Relaxed surfaces of TlBH4 (P42/nmc)

Miller indices refer to the conventional cell with roughly a = 4.8 Å, c = 6.7 Å. A slab's termination, or an adsorbate's site, needn't be the most stable one. Unless it was free, the lattice is the bulk crystal's, which may come from another functional.

A (001) slab (4 B, 16 H and 4 Tl atoms), relaxed in r2SCAN:
24
Lattice="4.7996 0 0 0 4.7996 0 0 0 25.9496" pbc="T T F"
H 2.4 1.403 7.365
H 2.4 3.397 7.365
Tl 0 0 7.954
B 2.4 2.4 8.074
H 1.393 2.4 8.789
H 3.406 2.4 8.789
H 1.009 0 10.434
H 3.791 0 10.434
B 0 0 11.14
Tl 2.4 2.4 11.281
H 0 1.001 11.849
H 0 3.799 11.849
H 2.4 1.399 14.101
H 2.4 3.4 14.101
Tl 0 0 14.669
B 2.4 2.4 14.809
H 1.391 2.4 15.516
H 3.409 2.4 15.516
H 1.006 0 17.16
H 3.793 0 17.16
B 0 0 17.876
Tl 2.4 2.4 17.996
H 0 0.997 18.584
H 0 3.803 18.584

A (110) slab (8 B, 32 H and 8 Tl atoms), relaxed in r2SCAN:
48
Lattice="6.7526 0 0 0 6.7876 0 0 0 25.9997" pbc="T T F"
H 6.059 0.717 7.316
H 2.682 2.677 7.316
H 4.07 4.111 7.316
H 0.694 6.071 7.316
B 0 0 8.025
Tl 3.376 0 7.967
Tl 0 3.394 7.967
B 3.376 3.394 8.025
H 0.723 0.698 8.741
H 4.1 2.695 8.741
H 2.653 4.092 8.741
H 6.029 6.089 8.741
H 4.095 0.706 10.504
H 0.718 2.688 10.504
H 6.034 4.1 10.504
H 2.658 6.081 10.504
B 3.376 0 11.21
B 0 3.394 11.21
Tl 0 0 11.291
Tl 3.376 3.394 11.291
H 2.673 0.713 11.918
H 6.049 2.681 11.918
H 0.704 4.107 11.918
H 4.08 6.075 11.918
H 6.049 0.713 14.081
H 2.673 2.681 14.081
H 4.08 4.107 14.081
H 0.704 6.075 14.081
Tl 3.376 0 14.709
Tl 0 3.394 14.709
B 0 0 14.79
B 3.376 3.394 14.79
H 0.718 0.706 15.496
H 4.095 2.688 15.496
H 2.658 4.1 15.496
H 6.034 6.081 15.496
H 4.1 0.698 17.259
H 0.723 2.695 17.259
H 6.029 4.092 17.259
H 2.653 6.089 17.259
Tl 0 0 18.033
B 3.376 0 17.975
B 0 3.394 17.975
Tl 3.376 3.394 18.033
H 2.682 0.717 18.684
H 6.059 2.677 18.684
H 0.694 4.111 18.684
H 4.07 6.071 18.684

A (210) slab (10 B, 40 H and 10 Tl atoms), relaxed in r2SCAN:
60
Lattice="6.7526 0 0 0 10.7321 0 0 0 25.8529" pbc="T T F"
H 2.8 2.98 7.51
Tl 0.036 2.296 8.242
H 0.623 4.933 8.222
H 2.804 1.173 8.404
B 2.964 2.374 8.557
H 5.946 6.17 8.839
H 4.089 2.6 9.004
B 6.715 5.287 9.19
Tl 3.305 5.295 9.301
H 2.157 2.791 9.407
H 2.656 8.082 9.386
H 6.062 4.344 9.648
H 4.036 9.435 9.878
H 0.71 5.698 10.078
H 0.687 0.506 10.316
Tl 6.718 8.448 10.291
B 3.324 8.536 10.306
H 6.054 1.902 10.743
H 4.029 7.647 10.79
Tl 3.338 0.982 11.235
B 6.748 0.995 11.205
H 2.576 8.975 11.186
H 2.654 3.897 11.608
H 6.015 0.134 11.68
H 4.114 5.215 12.037
H 0.719 1.453 12.084
Tl 6.75 4.201 12.399
B 3.379 4.341 12.49
H 0.696 6.982 12.472
H 4.064 3.422 12.934
H 6.065 8.383 12.919
H 2.68 4.823 13.381
B 6.75 7.464 13.363
Tl 3.379 7.604 13.454
H 6.015 6.59 13.816
H 2.658 10.352 13.769
H 4.113 0.939 14.173
H 0.722 7.909 14.245
Tl 0.038 0.091 14.618
B 3.381 0.078 14.648
H 0.8 2.831 14.667
H 6.1 4.158 15.063
H 4.075 9.903 15.11
H 2.689 0.568 15.537
B 0.053 3.27 15.547
Tl 3.41 3.357 15.562
H 2.666 6.107 15.775
H 6.092 2.37 15.975
H 4.067 7.461 16.205
H 1.219 9.014 16.446
H 0.72 3.723 16.467
Tl 0.071 6.51 16.552
B 3.414 6.518 16.663
H 6.04 9.205 16.849
H 4.183 5.636 17.014
B 0.412 9.432 17.296
H 0.572 10.632 17.449
H 2.754 6.872 17.631
Tl 3.34 9.509 17.611
H 0.577 8.826 18.343

A (111) slab (8 B, 32 H and 8 Tl atoms), relaxed in r2SCAN:
48
Lattice="6.7876 0 0 3.3938 7.5575 0 0 0 26.9185" pbc="T T F"
H 6.349 5.343 7.63
Tl 3.546 4.64 8.349
H 6.243 3.471 8.364
B 6.506 4.638 8.614
H 4.106 7.218 8.698
H 7.66 4.731 9.031
H 6.082 0.765 9.54
H 5.765 5.034 9.528
B 3.477 7.411 9.732
Tl 6.825 7.409 9.701
H 9.632 6.4 10.056
H 2.604 2.67 10.165
H 0.853 0.139 10.647
H 4 3.964 10.828
Tl 6.756 2.94 11.127
B 3.299 2.997 11.122
H 4.028 2.061 11.435
H 7.6 5.747 11.726
H 2.583 3.307 12.07
H 6.126 6.993 12.303
B 6.848 6.056 12.647
Tl 3.434 5.979 12.755
H 6.149 5.09 12.938
H 6.065 1.067 13.295
H 7.511 6.396 13.623
H 7.426 2.373 13.98
Tl 3.353 1.484 14.163
B 6.728 1.408 14.271
H 0.661 0.471 14.616
H 4.205 4.156 14.849
H 5.976 1.716 15.193
H 2.76 5.402 15.483
B 3.489 4.466 15.796
Tl 6.819 4.523 15.791
H 2.788 3.499 16.09
H 5.934 7.325 16.272
H 4.183 4.793 16.753
H 3.943 1.064 16.862
B 3.31 0.052 17.187
Tl 6.75 0.054 17.217
H 7.81 2.429 17.39
H 7.494 6.698 17.378
H 5.915 2.732 17.888
H 2.681 0.245 18.221
B 7.069 2.826 18.305
Tl 3.241 2.823 18.57
H 7.332 3.993 18.554
H 7.227 2.121 19.288
